Relaxed crystal structures

NaLi3FeH6 (R-3m), relaxed in r2SCAN:
{"group": "R-3m", "cell": {"a": 7.731, "c": 5.93}, "sites": [["Na", "3a", 0, 0, 0], ["Li", "9e", 0.5, 0, 0], ["Fe", "3b", 0, 0, 0.5], ["H", "18h", 0.0997, 0.9003, 0.6519]]}

NaLiSO4 (P63), relaxed in r2SCAN:
{"group": "P6_3", "cell": {"a": 4.975, "c": 8.348}, "sites": [["Na", "2a", 0, 0, 0], ["S", "2b", "1/3", "2/3", 0.2675], ["Li", "2b", "1/3", "2/3", 0.6659], ["O", "2b", "1/3", "2/3", 0.444], ["O", "6c", 0.3108, 0.3745, 0.2101]]}

NaLiSO4 (I-4), relaxed in HSE06:
{"group": "I-4", "cell": {"a": 4.96, "c": 7.066}, "sites": [["S", "2a", 0, 0, 0], ["Na", "2b", 0, 0, 0.5], ["Li", "2c", 0, 0.5, 0.25], ["O", "8g", 0.1414, 0.199, 0.1194]]}

NaLi3PdH4 (P-43m), relaxed in r2SCAN:
{"group": "P-43m", "cell": {"a": 4.912}, "sites": [["Pd", "1a", 0, 0, 0], ["Na", "1b", 0.5, 0.5, 0.5], ["Li", "3d", 0.5, 0, 0], ["H", "4e", 0.2084, 0.2084, 0.2084]]}

NaLiSO4 (P31c), relaxed in r2SCAN:
{"group": "P31c", "cell": {"a": 4.974, "c": 8.34}, "sites": [["Na", "2a", 0, 0, 0], ["S", "2b", "1/3", "2/3", 0.2681], ["Li", "2b", "1/3", "2/3", 0.6668], ["O", "2b", "1/3", "2/3", 0.4448], ["O", "6c", 0.3108, 0.3744, 0.2107]]}
